Relaxed structures: Pnma BaCu2S2(001) on P4mm BaTiO3(210)

1 cell of BaCu2S2(001) on 1 of BaTiO3(210), with [010] along [001]; the film is strained by +0.9% and −3.2% in the plane and +1.4% along its normal. The learned potential PET-MAD placed the film on the substrate, for up to three pairs of terminations. DFT then relaxed up to 6 Å on each side of the interface, with the rest of the substrate held and the rest of the film rigid, and the same atoms of each slab alone.

The interface (21 Ba, 20 Cu, 33 O, 20 S and 11 Ti atoms), relaxed in r2SCAN+rVV10:
105
Lattice="4.0379 0 0 0 8.891 0 0 0 60.48" pbc="T T F"
O 3.878 2.6 7.578
Ti 2.057 2.871 8.01
O 1.995 7.292 8.021
Ba 4.03 8.812 8.659
O 1.975 4.438 8.756
O 1.952 1.781 9.411
Ti 2.083 6.333 9.466
O 3.945 6.262 9.691
Ba 0.004 3.646 10.599
O 1.95 8.058 10.569
O 3.93 0.906 11.362
Ti 2.094 0.82 11.499
O 1.968 5.273 11.512
O 1.96 2.625 12.285
Ba 0.011 7.054 12.28
O 1.974 0 13.213
Ti 2.087 4.446 13.213
O 3.953 4.446 13.213
Ba 0.013 1.778 14.102
O 1.974 6.224 14.102
O 1.974 3.556 14.991
Ti 2.087 8.002 14.991
O 3.953 8.002 14.991
O 1.974 0.889 15.88
Ba 0.013 5.335 15.88
Ti 2.087 2.667 16.769
O 3.953 2.667 16.769
O 1.974 7.113 16.769
Ba 0.013 0 17.658
O 1.974 4.446 17.658
O 1.974 1.778 18.547
Ti 2.087 6.224 18.547
O 3.953 6.224 18.547
Ba 0.013 3.556 19.436
O 1.974 8.002 19.436
Ti 2.087 0.889 20.325
O 3.953 0.889 20.325
O 1.974 5.335 20.325
O 1.97 2.701 21.244
Ba 0.013 7.133 21.211
O 1.974 0.046 22.063
Ti 2.093 4.448 22.097
O 3.934 4.464 22.121
Ba 0.006 1.754 22.948
O 1.97 6.25 22.983
Ti 2.094 7.927 23.909
O 3.962 8.022 23.876
O 1.931 3.684 23.951
O 1.957 0.892 24.751
Ba 0 5.361 24.802
Ti 2.072 2.513 25.539
O 3.902 2.69 25.558
O 1.991 7.188 25.608
Ba 0.067 8.883 26.7
O 1.793 2.054 27.308
Cu 2.081 6.301 27.422
S 0.067 5.453 28
Cu 0.518 3.307 28.14
Cu 2.533 1.813 29.098
S 2.146 8.254 29.131
Cu 0.128 7.786 30.03
S 0.171 2.47 30.418
Ba 2.17 5.029 30.444
Ba 2.135 0.584 32.086
S 0.123 6.916 32.179
Cu 0.105 3.228 32.629
S 2.128 4.015 33.437
Cu 2.127 6.336 33.441
S 0.108 1.237 34.346
Cu 0.11 7.805 34.344
Cu 2.127 2.022 35.122
S 2.129 7.192 35.639
Ba 0.109 4.67 35.724
Ba 0.108 0.229 37.29
S 2.127 2.743 37.374
Cu 2.127 6.472 37.892
Cu 0.108 3.359 38.671
S 0.108 5.681 38.667
Cu 2.125 1.891 39.577
S 2.128 8.459 39.576
Cu 0.109 7.668 40.348
S 0.107 2.505 40.869
Ba 2.127 5.025 40.958
Ba 2.128 0.574 42.519
S 0.108 6.953 42.609
Cu 0.11 3.218 43.129
S 2.128 4.015 43.899
Cu 2.127 6.336 43.903
S 0.108 1.237 44.808
Cu 0.11 7.805 44.806
Cu 2.127 2.022 45.584
S 2.129 7.192 46.101
Ba 0.109 4.67 46.187
Ba 0.109 0.253 47.722
S 2.129 2.775 47.819
Cu 2.127 6.443 48.321
Cu 0.11 3.319 49.146
S 0.109 5.664 49.135
S 2.131 8.491 49.937
Cu 2.126 1.929 50.024
Cu 0.111 7.566 50.697
S 0.11 2.521 51.365
Ba 2.126 5.059 51.486
Ba 2.132 0.353 52.779
S 0.109 6.99 52.917

The strained slab of Pnma BaCu2S2(001) alone (10 Ba, 20 Cu and 20 S atoms), relaxed in r2SCAN+rVV10:
50
Lattice="4.0379 0 0 0 8.891 0 0 0 38.4" pbc="T T F"
S 0.052 5.556 6.468
Cu 2.071 6.592 6.495
Cu 0.05 3.625 7.396
Cu 0.05 7.795 7.495
S 2.068 8.645 7.753
Cu 2.068 2.002 8.158
S 0.048 2.538 9.257
Ba 2.067 5.302 9.327
Ba 2.066 0.5 10.899
S 0.047 6.955 11.074
Cu 0.047 3.297 11.462
S 2.066 4.035 12.284
Cu 2.065 6.356 12.289
S 0.046 1.257 13.194
Cu 0.048 7.825 13.192
Cu 2.065 2.043 13.969
S 2.067 7.212 14.486
Ba 0.047 4.691 14.572
Ba 0.046 0.25 16.137
S 2.065 2.764 16.221
Cu 2.065 6.493 16.739
Cu 0.046 3.379 17.519
S 0.046 5.701 17.515
Cu 2.063 1.912 18.425
S 2.066 8.479 18.424
Cu 0.047 7.689 19.196
S 0.045 2.526 19.717
Ba 2.065 5.046 19.806
Ba 2.066 0.595 21.367
S 0.046 6.974 21.456
Cu 0.048 3.238 21.976
S 2.066 4.035 22.746
Cu 2.065 6.356 22.751
S 0.046 1.257 23.656
Cu 0.048 7.825 23.654
Cu 2.065 2.043 24.431
S 2.067 7.212 24.949
Ba 0.047 4.691 25.034
Ba 0.047 0.273 26.569
S 2.067 2.795 26.666
Cu 2.066 6.464 27.168
Cu 0.048 3.339 27.993
S 0.047 5.685 27.982
S 2.069 8.512 28.785
Cu 2.064 1.949 28.872
Cu 0.049 7.587 29.545
S 0.048 2.541 30.213
Ba 2.064 5.08 30.334
Ba 2.071 0.373 31.627
S 0.048 7.01 31.765

The interface (21 Ba, 20 Cu, 33 O, 20 S and 11 Ti atoms), relaxed in r2SCAN+rVV10:
105
Lattice="4.0379 0 0 0 8.891 0 0 0 57.6" pbc="T T F"
O 1.963 1.147 6.528
Ba 4.011 5.435 6.661
O 3.969 2.899 7.316
O 1.975 7.042 7.382
Ti 2.055 2.573 7.505
Ba 0.012 0.02 7.96
O 1.955 4.552 8.115
Ti 2.047 6.312 9.092
O 3.962 6.265 9.123
O 1.974 1.81 9.167
O 1.954 8.04 10.01
Ba 0.009 3.605 10.062
Ti 2.115 0.859 10.928
O 3.939 0.886 10.89
O 1.971 5.321 10.929
O 1.974 2.667 11.799
Ba 0.013 7.113 11.799
O 1.974 0 12.688
Ti 2.087 4.446 12.688
O 3.953 4.446 12.688
Ba 0.013 1.778 13.577
O 1.974 6.224 13.577
O 1.974 3.556 14.466
Ti 2.087 8.002 14.466
O 3.953 8.002 14.466
O 1.974 0.889 15.355
Ba 0.013 5.335 15.355
Ti 2.087 2.667 16.244
O 3.953 2.667 16.244
O 1.974 7.113 16.244
Ba 0.013 0 17.133
O 1.974 4.446 17.133
O 1.974 1.778 18.022
Ti 2.087 6.224 18.022
O 3.953 6.224 18.022
Ba 0.013 3.556 18.912
O 1.974 8.002 18.912
Ti 2.087 0.889 19.801
O 3.953 0.889 19.801
O 1.974 5.335 19.801
O 1.972 2.696 20.715
Ba 0.013 7.138 20.714
O 1.978 0.041 21.552
Ti 2.104 4.474 21.554
O 3.933 4.467 21.602
Ba 0.017 1.707 22.376
O 1.957 6.227 22.495
O 1.933 3.681 23.396
O 3.948 7.979 23.396
Ti 2.086 7.897 23.457
O 1.935 0.813 24.319
Ba 0.005 5.357 24.418
Ti 2.108 2.535 24.853
O 3.935 2.599 24.906
O 1.972 7.141 25.15
Ba 0.008 0.07 26.319
Cu 1.982 6.407 27.038
S 1.837 2.858 27.106
S 3.995 5.809 27.791
Cu 3.887 3.534 27.988
S 1.978 8.509 28.857
Cu 2.339 1.84 29.038
Cu 3.995 7.898 29.72
Ba 1.979 5.199 30.23
S 0.028 2.692 30.291
Ba 1.965 0.741 31.877
S 3.985 7.118 31.961
Cu 3.984 3.389 32.479
S 1.965 4.18 33.255
Cu 1.965 6.502 33.259
S 3.986 1.402 34.164
Cu 3.983 7.97 34.164
Cu 1.966 2.193 34.936
Ba 3.984 4.836 35.546
S 1.964 7.356 35.457
Ba 3.985 0.396 37.107
S 1.966 2.908 37.196
Cu 1.967 6.643 37.716
Cu 3.984 3.526 38.491
S 3.985 5.846 38.486
Cu 1.967 2.057 39.394
S 1.965 8.624 39.396
Cu 3.985 7.839 40.171
S 3.987 2.67 40.688
Ba 1.966 5.191 40.774
Ba 1.965 0.741 42.339
S 3.985 7.118 42.423
Cu 3.984 3.389 42.941
S 1.965 4.18 43.717
Cu 1.965 6.502 43.721
S 3.986 1.402 44.626
Cu 3.983 7.97 44.627
Cu 1.966 2.193 45.398
S 1.964 7.356 45.919
Ba 3.984 4.836 46.008
Ba 3.985 0.467 47.636
S 1.966 2.895 47.624
Cu 1.965 6.571 48.071
Cu 3.983 3.402 48.873
S 3.984 5.805 48.867
Cu 3.983 7.659 50.282
S 1.965 8.523 50.251
Cu 1.966 1.781 50.78
S 3.985 2.789 51.095
Ba 1.964 5.034 51.055

The strained slab of Pnma BaCu2S2(001) alone (10 Ba, 20 Cu and 20 S atoms), relaxed in r2SCAN+rVV10:
50
Lattice="4.0379 0 0 0 8.891 0 0 0 38.4" pbc="T T F"
S 1.951 2.368 6.96
Ba 3.969 8.857 7.136
Cu 1.946 4.681 7.406
S 3.966 5.629 7.887
Cu 3.966 3.232 8.036
Cu 1.941 2.014 9.245
S 1.949 8.462 9.351
Cu 3.968 7.911 10.178
S 3.968 2.664 10.524
Ba 1.949 5.201 10.514
Ba 1.95 0.746 12.213
S 3.969 7.123 12.297
Cu 3.969 3.394 12.815
S 1.95 4.186 13.591
Cu 1.95 6.507 13.595
S 3.97 1.407 14.499
Cu 3.967 7.975 14.5
Cu 1.95 2.198 15.271
S 1.949 7.361 15.793
Ba 3.968 4.841 15.881
Ba 3.97 0.401 17.442
S 1.95 2.913 17.532
Cu 1.951 6.649 18.052
Cu 3.969 3.531 18.826
S 3.97 5.851 18.822
Cu 1.952 2.062 19.73
S 1.949 8.629 19.731
Cu 3.969 7.844 20.507
S 3.971 2.675 21.024
Ba 1.951 5.196 21.11
Ba 1.95 0.746 22.675
S 3.969 7.123 22.759
Cu 3.969 3.394 23.277
S 1.95 4.186 24.053
Cu 1.95 6.507 24.057
S 3.97 1.407 24.962
Cu 3.967 7.975 24.962
Cu 1.95 2.198 25.733
Ba 3.968 4.841 26.343
S 1.949 7.361 26.255
Ba 3.97 0.472 27.971
S 1.951 2.901 27.96
Cu 1.95 6.576 28.406
Cu 3.967 3.407 29.209
S 3.969 5.81 29.202
Cu 3.968 7.664 30.618
S 1.949 8.528 30.586
Cu 1.95 1.786 31.116
S 3.969 2.794 31.431
Ba 1.949 5.039 31.391

The interface (21 Ba, 20 Cu, 33 O, 20 S and 11 Ti atoms), relaxed in r2SCAN+rVV10:
105
Lattice="4.0379 0 0 0 8.891 0 0 0 60.48" pbc="T T F"
O 3.878 2.6 7.613
Ti 2.057 2.871 8.045
O 1.995 7.292 8.057
Ba 4.03 8.812 8.694
O 1.975 4.438 8.792
O 1.952 1.781 9.447
Ti 2.083 6.333 9.501
O 3.945 6.262 9.727
Ba 0.004 3.646 10.634
O 1.95 8.058 10.604
O 3.93 0.906 11.398
Ti 2.094 0.82 11.535
O 1.968 5.273 11.548
O 1.96 2.625 12.32
Ba 0.011 7.054 12.316
O 1.974 0 13.248
Ti 2.087 4.446 13.248
O 3.953 4.446 13.248
Ba 0.013 1.778 14.137
O 1.974 6.224 14.137
O 1.974 3.556 15.026
Ti 2.087 8.002 15.026
O 3.953 8.002 15.026
O 1.974 0.889 15.916
Ba 0.013 5.335 15.916
Ti 2.087 2.667 16.805
O 3.953 2.667 16.805
O 1.974 7.113 16.805
Ba 0.013 0 17.694
O 1.974 4.446 17.694
O 1.974 1.778 18.583
Ti 2.087 6.224 18.583
O 3.953 6.224 18.583
Ba 0.013 3.556 19.472
O 1.974 8.002 19.472
Ti 2.087 0.889 20.361
O 3.953 0.889 20.361
O 1.974 5.335 20.361
O 1.969 2.693 21.257
Ba 0.009 7.15 21.269
O 1.969 0.041 22.098
Ti 2.1 4.487 22.09
O 3.945 4.443 22.182
Ba 0.004 1.732 23.009
O 1.958 6.18 23.014
O 3.958 7.984 23.901
O 1.98 3.531 23.967
Ti 2.054 7.968 23.996
O 1.945 0.827 24.902
Ba 0.013 5.36 24.876
Ti 2.06 2.698 25.587
O 1.975 7.119 25.595
O 3.947 2.509 25.816
Ba 4.014 8.71 26.601
O 1.938 4.151 26.685
Ba 3.98 3.757 28.334
S 1.971 1.286 28.61
Cu 1.967 6.319 29.445
S 3.986 7.224 29.493
Cu 3.987 0.657 29.778
Cu 1.963 2.046 30.763
S 1.963 4.399 30.786
Cu 3.982 5.069 31.605
S 3.984 1.442 32.049
Ba 1.966 7.86 32.098
Ba 1.965 3.383 33.697
S 3.984 5.897 33.781
Cu 3.984 0.735 34.299
Cu 1.965 6.513 35.079
S 1.965 8.835 35.075
S 3.985 2.722 35.984
Cu 3.983 5.045 35.984
Cu 1.966 1.931 36.756
S 1.964 5.659 37.277
Ba 3.984 8.179 37.366
Ba 3.985 3.728 38.927
S 1.965 1.216 39.016
Cu 1.967 6.372 39.536
Cu 3.984 0.598 40.311
S 3.985 7.169 40.306
Cu 1.967 2.068 41.214
S 1.965 4.391 41.216
Cu 3.985 5.176 41.991
S 3.986 1.454 42.508
Ba 1.966 7.824 42.594
Ba 1.965 3.383 44.159
S 3.984 5.897 44.243
Cu 3.984 0.735 44.761
Cu 1.965 6.513 45.541
S 1.965 8.835 45.537
S 3.985 2.722 46.446
Cu 3.983 5.045 46.447
Cu 1.966 1.931 47.218
S 1.964 5.659 47.739
Ba 3.984 8.179 47.828
S 1.966 1.229 49.444
Ba 3.985 3.657 49.456
Cu 1.965 6.444 49.891
Cu 3.983 0.722 50.693
S 3.984 7.21 50.686
S 1.965 4.492 52.071
Cu 3.983 5.356 52.102
Cu 1.965 2.343 52.6
S 3.985 1.335 52.915
Ba 1.964 7.981 52.875
